Relaxed crystal structures

SbBS3 (P213), relaxed in r2SCAN:
{"group": "P2_13", "cell": {"a": 8.423}, "sites": [["B", "4a", 0.0352, 0.0352, 0.0352], ["Sb", "4a", 0.6981, 0.6981, 0.6981], ["S", "12b", -0.0607, 0.2097, 0.9538]]}

Sb4Si3S12 (P23), relaxed in r2SCAN:
{"group": "P23", "cell": {"a": 8.984}, "sites": [["Si", "3d", 0.5, 0, 0], ["Sb", "4e", 0.2251, 0.2251, 0.2251], ["S", "12j", 0.3273, 0.1744, -0.0221]]}

Sb4Si3S12 (P-43m), relaxed in r2SCAN:
{"group": "P-43m", "cell": {"a": 9.58}, "sites": [["Si", "3d", 0.5, 0, 0], ["Sb", "4e", 0.1377, 0.1377, 0.1377], ["S", "12i", 0.1381, 0.1381, 0.3926]]}

Sb4Si3S12 (R3), relaxed in r2SCAN:
{"group": "R3", "cell": {"a": 12.163, "c": 16.346}, "sites": [["Si", "9b", 0.3374, 0.1149, 0.1667], ["Sb", "3a", 0, 0, 0.125], ["Sb", "9b", 0.198, 0.1105, -0.0394], ["S", "9b", 0.1548, -0.047, 0.189], ["S", "9b", 0.3785, 0.2197, 0.0552], ["S", "9b", -0.3186, -0.1041, -0.0636], ["S", "9b", -0.2049, -0.2959, -0.1643]]}

SbB3S6 (R3), relaxed in r2SCAN:
{"group": "R3", "cell": {"a": 12.283, "c": 7.119}, "sites": [["Sb", "3a", 0, 0, 0], ["B", "9b", -0.2899, -0.0521, -0.0398], ["S", "9b", -0.26, -0.0337, 0.2147], ["S", "9b", -0.1919, -0.0797, -0.1956]]}

SbB3S6 (P-1), relaxed in r2SCAN:
{"group": "P-1", "cell": {"a": 9.34, "b": 9.978, "c": 5.997, "alpha": 94.61, "beta": 91.73, "gamma": 93.59}, "sites": [["Sb", "2i", 0.2691, -0.2022, -0.2119], ["B", "2i", -0.2189, -0.0323, -0.1996], ["B", "2i", -0.082, -0.2944, -0.2642], ["B", "2i", -0.3917, -0.2956, -0.19], ["S", "2i", -0.0638, -0.1149, -0.2993], ["S", "2i", -0.3845, -0.115, -0.1185], ["S", "2i", -0.2446, -0.4013, -0.2443], ["S", "2i", -0.2045, 0.151, -0.1857], ["S", "2i", 0.0787, -0.3857, -0.2662], ["S", "2i", -0.5659, -0.385, -0.1899]]}

SbB3S6 (Cc), relaxed in r2SCAN:
{"group": "Cc", "cell": {"a": 15.394, "b": 10.946, "c": 8.212, "beta": 123.79}, "sites": [["Sb", "4a", 0.2717, 0.2279, 0.0795], ["B", "4a", -0.0698, 0.1057, -0.0163], ["B", "4a", 0.1289, -0.0066, 0.0684], ["B", "4a", -0.0349, -0.1653, 0.045], ["S", "4a", 0.0614, 0.1336, 0.0491], ["S", "4a", -0.1261, -0.0399, -0.0196], ["S", "4a", 0.088, -0.1632, 0.0616], ["S", "4a", -0.1492, 0.2413, -0.0648], ["S", "4a", 0.2545, 0.0049, 0.1013], ["S", "4a", -0.0686, -0.315, 0.0846]]}
